Relaxed structures from a DFT study of these cases:
- HfI4 adsorbed on a full inhibitor layer of (dimethylamino)trimethylsilane (bound by SiMe3(NMe2) → SiC5H14N* + ½ H2; 2.0 per nm²) on bare W(110)
- the reaction HfI4 → HfI3* + I* at a full inhibitor layer of (dimethylamino)trimethylsilane (bound by SiMe3(NMe2) → SiC5H14N* + ½ H2; 2.0 per nm²) on bare W(110)
- the reaction HfI4 → HfI4* (between the inhibitors) at a full inhibitor layer of (dimethylamino)trimethylsilane (bound by SiMe3(NMe2) → SiC5H14N* + ½ H2; 2.0 per nm²) on bare W(110)
- the reaction [C5H14NSi]* + HfI4 → I* + [C5H14NSi]HfI3* at a full inhibitor layer of (dimethylamino)trimethylsilane (bound by SiMe3(NMe2) → SiC5H14N* + ½ H2; 2.0 per nm²) on bare W(110)
- HfI4 adsorbed on a full inhibitor layer of (dimethylamino)trimethylsilane (bound by SiMe3(NMe2) → SiC5H14N* + ½ H2; 2.0 per nm²), less one molecule per cell, on bare W(110)

They can include metastable forms and reference structures, such as a clean host or a free molecule. Learned potentials proposed many of the starting structures, and made any amorphous part.

A slab (C10H28HfI4N2Si2W84), relaxed in r2SCAN+rVV10 with the first 42 atoms held:
131
Lattice="12.9382 0 0 -5.9863 11.47 0 0 0 25" pbc="T T F"
W 3.862 0.273 6
W 11.586 0.819 6
W 6.373 1.365 6
W 1.159 1.912 6
W 8.883 2.458 6
W 3.669 3.004 6
W -1.545 3.55 6
W 6.179 4.096 6
W 0.965 4.643 6
W 8.69 5.189 6
W 3.476 5.735 6
W -1.738 6.281 6
W 5.986 6.827 6
W 0.772 7.374 6
W 8.497 7.92 6
W 3.283 8.466 6
W -1.931 9.012 6
W 5.793 9.558 6
W 0.579 10.104 6
W -4.635 10.651 6
W 3.09 11.197 6
W 0 0 8.235
W 7.724 0.546 8.235
W 2.51 1.092 8.235
W 10.235 1.639 8.235
W 5.021 2.185 8.235
W -0.193 2.731 8.235
W 7.531 3.277 8.235
W 2.317 3.823 8.235
W 10.042 4.37 8.235
W 4.828 4.916 8.235
W -0.386 5.462 8.235
W 7.338 6.008 8.235
W 2.124 6.554 8.235
W -3.09 7.101 8.235
W 4.635 7.647 8.235
W -0.579 8.193 8.235
W 7.145 8.739 8.235
W 1.931 9.285 8.235
W -3.283 9.832 8.235
W 4.441 10.378 8.235
W -0.772 10.924 8.235
W 3.881 0.26 10.446
W 11.586 0.824 10.485
W 6.364 1.378 10.462
W 1.158 1.914 10.466
W 8.883 2.46 10.482
W 3.67 3.001 10.464
W -1.548 3.559 10.459
W 6.186 4.116 10.478
W 0.955 4.638 10.481
W 8.689 5.185 10.492
W 3.468 5.728 10.467
W -1.746 6.27 10.477
W 5.979 6.828 10.465
W 0.774 7.377 10.494
W 8.49 7.912 10.48
W 3.281 8.468 10.473
W -1.93 9.013 10.468
W 5.805 9.559 10.454
W 0.594 10.107 10.485
W -4.633 10.655 10.471
W 3.07 11.184 10.477
W 2.561 1.073 12.615
W 10.229 1.628 12.614
W 5.088 2.208 12.593
W 4.826 4.93 12.616
W 2.124 6.543 12.615
W -3.094 7.086 12.632
W 4.59 7.666 12.594
W -0.592 8.189 12.613
W 7.127 8.776 12.604
W -3.309 9.776 12.633
W 4.406 10.353 12.609
W -0.756 10.945 12.625
W 0.005 0.03 12.729
W 7.754 0.513 12.672
W -0.234 2.735 12.668
W 7.551 3.269 12.664
W 2.363 3.781 12.704
W 9.976 4.366 12.719
W -0.383 5.475 12.677
W 7.298 6.075 12.729
W 1.876 9.228 12.82
C 9.377 0.263 14.326
H 4.145 10.859 14.507
C 8.849 3.876 14.648
H 7.76 3.539 14.716
H 9.974 1.099 14.786
Hf 1.28 1.917 14.879
H -2.705 7.419 14.947
I -2.512 11.128 15.005
N 7.225 6.243 15.097
H 7.958 8.241 15.13
H 9.358 3.088 15.214
I -0.705 4.061 15.229
H 5.144 6.007 15.172
H 6.189 8.071 15.185
N 1.919 9.348 15.213
H 6.144 0.935 15.392
H 6.046 4.505 15.435
H 2.724 7.405 15.406
H 3.933 8.697 15.445
H -0.183 9.543 15.425
C 7.137 7.649 15.541
H 0.429 7.881 15.517
I 3.033 4.011 15.615
C 6.032 5.573 15.648
Si 8.73 5.428 15.685
Si 2.284 11.078 15.701
C -2.925 6.786 15.827
C 2.933 8.413 15.776
C 0.624 8.92 15.804
I 6.737 11.197 15.786
C 6.822 0.668 16.197
H -1.965 6.393 16.16
H 7.268 1.594 16.579
H -3.285 7.474 16.601
H 7.153 7.728 16.637
H 5.954 5.727 16.733
H 2.891 8.406 16.871
H 0.657 8.984 16.901
H 6.264 0.211 17.02
H 4.18 10.412 17.254
C 3.265 10.999 17.301
C 8.479 4.886 17.471
H 9.532 0.549 17.58
H 7.729 4.098 17.568
H 9.425 4.484 17.845
H 8.196 5.71 18.131
H 2.642 10.603 18.109

A slab (C10H28HfI4N2Si2W84), relaxed in r2SCAN+rVV10 with the first 42 atoms held:
131
Lattice="12.9382 0 0 -5.9863 11.47 0 0 0 25" pbc="T T F"
W 3.862 0.273 6
W 11.586 0.819 6
W 6.373 1.365 6
W 1.159 1.912 6
W 8.883 2.458 6
W 3.669 3.004 6
W -1.545 3.55 6
W 6.179 4.096 6
W 0.965 4.643 6
W 8.69 5.189 6
W 3.476 5.735 6
W -1.738 6.281 6
W 5.986 6.827 6
W 0.772 7.374 6
W 8.497 7.92 6
W 3.283 8.466 6
W -1.931 9.012 6
W 5.793 9.558 6
W 0.579 10.104 6
W -4.635 10.651 6
W 3.09 11.197 6
W 0 0 8.235
W 7.724 0.546 8.235
W 2.51 1.092 8.235
W 10.235 1.639 8.235
W 5.021 2.185 8.235
W -0.193 2.731 8.235
W 7.531 3.277 8.235
W 2.317 3.823 8.235
W 10.042 4.37 8.235
W 4.828 4.916 8.235
W -0.386 5.462 8.235
W 7.338 6.008 8.235
W 2.124 6.554 8.235
W -3.09 7.101 8.235
W 4.635 7.647 8.235
W -0.579 8.193 8.235
W 7.145 8.739 8.235
W 1.931 9.285 8.235
W -3.283 9.832 8.235
W 4.441 10.378 8.235
W -0.772 10.924 8.235
W -1.551 3.562 10.445
W 3.875 0.262 10.467
W 11.579 0.816 10.475
W 6.367 1.373 10.461
W 1.162 1.91 10.458
W 8.881 2.46 10.48
W 3.678 2.996 10.461
W 6.183 4.119 10.477
W 0.956 4.648 10.47
W 8.683 5.185 10.485
W 3.465 5.728 10.478
W -1.755 6.268 10.464
W 5.98 6.83 10.464
W 0.775 7.381 10.499
W 8.486 7.91 10.479
W 3.278 8.462 10.483
W -1.927 9.015 10.473
W 5.807 9.562 10.457
W 0.596 10.106 10.482
W -4.625 10.662 10.474
W 3.074 11.185 10.48
W 10.247 1.644 12.615
W 5.083 2.226 12.605
W -0.243 2.721 12.606
W 4.827 4.928 12.614
W -3.092 7.073 12.626
W 4.596 7.669 12.606
W -0.586 8.19 12.603
W 7.122 8.767 12.605
W -3.314 9.755 12.628
W 4.405 10.355 12.61
W -0.742 10.956 12.64
W 0.02 0.042 12.744
W 7.744 0.519 12.669
W 2.545 1.098 12.679
W 7.564 3.266 12.655
W 2.314 3.765 12.701
W 10.018 4.366 12.716
W -0.408 5.419 12.667
W 7.309 6.062 12.745
W 2.155 6.566 12.662
W 1.88 9.233 12.831
C 9.384 0.307 14.307
H 4.116 10.885 14.509
C 8.942 3.787 14.636
H 7.913 3.295 14.712
H 10.01 1.129 14.752
Hf 1.246 2.1 14.923
I -2.468 11.071 14.923
I 1.275 5.204 15.041
H -2.8 7.295 15.047
H 5.079 5.731 15.087
N 7.171 6.066 15.108
H 9.554 3.05 15.171
H 6.118 7.884 15.311
H 7.882 8.063 15.289
N 1.974 9.458 15.265
H 6.098 0.984 15.365
H 6.048 4.265 15.37
H 2.938 7.588 15.486
H 4.03 8.967 15.536
H -0.122 9.608 15.504
C 5.976 5.329 15.592
H 0.515 7.962 15.598
I 6.8 11.181 15.624
Si 8.692 5.278 15.718
C 7.061 7.442 15.65
Si 2.283 11.202 15.713
C -2.903 6.568 15.87
C 3.05 8.608 15.851
C 0.7 9.002 15.874
H -1.934 6.069 15.959
C 6.786 0.76 16.174
H 7.195 1.708 16.539
H 5.839 5.468 16.671
H 7.067 7.436 16.749
H -3.075 7.157 16.777
H 2.993 8.611 16.945
H 6.243 0.305 17.008
H 0.744 9.068 16.97
H 4.224 10.705 17.271
C 3.275 11.236 17.306
H 9.481 0.811 17.545
I 2.418 2.482 17.49
H 7.648 3.903 17.549
C 8.392 4.699 17.481
H 9.332 4.306 17.88
H 8.079 5.51 18.144
H 2.685 10.837 18.137

A slab (C10H28HfI4N2Si2W84), relaxed in r2SCAN+rVV10 with the first 42 atoms held:
131
Lattice="12.9382 0 0 -5.9863 11.47 0 0 0 25" pbc="T T F"
W 3.862 0.273 6
W 11.586 0.819 6
W 6.373 1.365 6
W 1.159 1.912 6
W 8.883 2.458 6
W 3.669 3.004 6
W -1.545 3.55 6
W 6.179 4.096 6
W 0.965 4.643 6
W 8.69 5.189 6
W 3.476 5.735 6
W -1.738 6.281 6
W 5.986 6.827 6
W 0.772 7.374 6
W 8.497 7.92 6
W 3.283 8.466 6
W -1.931 9.012 6
W 5.793 9.558 6
W 0.579 10.104 6
W -4.635 10.651 6
W 3.09 11.197 6
W 0 0 8.235
W 7.724 0.546 8.235
W 2.51 1.092 8.235
W 10.235 1.639 8.235
W 5.021 2.185 8.235
W -0.193 2.731 8.235
W 7.531 3.277 8.235
W 2.317 3.823 8.235
W 10.042 4.37 8.235
W 4.828 4.916 8.235
W -0.386 5.462 8.235
W 7.338 6.008 8.235
W 2.124 6.554 8.235
W -3.09 7.101 8.235
W 4.635 7.647 8.235
W -0.579 8.193 8.235
W 7.145 8.739 8.235
W 1.931 9.285 8.235
W -3.283 9.832 8.235
W 4.441 10.378 8.235
W -0.772 10.924 8.235
W 5.8 9.553 10.445
W 3.876 0.258 10.46
W 11.594 0.819 10.482
W 6.366 1.381 10.462
W 1.163 1.928 10.473
W 8.884 2.464 10.479
W 3.68 2.99 10.462
W -1.536 3.556 10.466
W 6.181 4.117 10.486
W 0.946 4.639 10.475
W 8.686 5.183 10.486
W 3.467 5.733 10.475
W -1.754 6.265 10.465
W 5.977 6.826 10.466
W 0.776 7.384 10.494
W 8.489 7.906 10.476
W 3.276 8.469 10.483
W -1.932 9.007 10.466
W 0.586 10.112 10.493
W -4.633 10.653 10.469
W 3.073 11.187 10.473
W 2.595 1.046 12.635
W 10.24 1.646 12.58
W 5.059 2.201 12.637
W 4.813 4.923 12.625
W -0.419 5.417 12.649
W -3.092 7.08 12.621
W 4.599 7.669 12.606
W -0.587 8.202 12.601
W 7.119 8.765 12.603
W 4.422 10.36 12.622
W -0.747 10.94 12.63
W -5.965 11.466 12.632
W 7.743 0.529 12.666
W -0.19 2.683 12.722
W 7.553 3.265 12.661
W 2.285 3.83 12.668
W 10.007 4.371 12.719
W 7.312 6.065 12.741
W 2.148 6.602 12.655
W -3.307 9.765 12.653
W 1.886 9.244 12.84
C 9.387 0.318 14.277
H 4.188 10.945 14.501
C 8.949 3.813 14.641
H 9.938 1.177 14.732
H 7.899 3.365 14.715
Hf 2.222 2.365 14.987
I 1.238 5.275 15.014
H -2.687 7.284 15.035
H 5.128 5.871 15.109
N 7.231 6.153 15.093
H 9.527 3.065 15.199
N 1.979 9.449 15.249
I -2.837 10.97 15.166
H 6.232 8.006 15.264
H 8.002 8.133 15.251
H 6.065 4.389 15.387
H 5.962 0.683 15.451
H 2.917 7.567 15.503
H 4.024 8.933 15.524
H -0.118 9.663 15.494
I -0.45 1.781 15.62
C 6.024 5.455 15.601
C 7.161 7.54 15.614
H 0.468 7.996 15.562
Si 8.727 5.321 15.711
Si 2.3 11.189 15.683
C 3.041 8.591 15.848
C -2.833 6.572 15.865
C 0.688 9.025 15.851
H -1.884 6.041 15.975
C 6.778 0.684 16.169
H 7.087 1.726 16.299
H 5.911 5.598 16.681
H 7.158 7.548 16.713
H -3 7.175 16.764
H 2.986 8.614 16.942
H 0.734 9.075 16.948
H 6.407 0.336 17.138
H 4.367 10.815 17.089
I 3.856 2.999 17.165
C 3.377 11.253 17.221
H 9.502 0.837 17.482
H 7.638 3.978 17.536
C 8.408 4.75 17.472
H 9.336 4.325 17.867
H 8.122 5.568 18.139
H 2.898 10.773 18.079
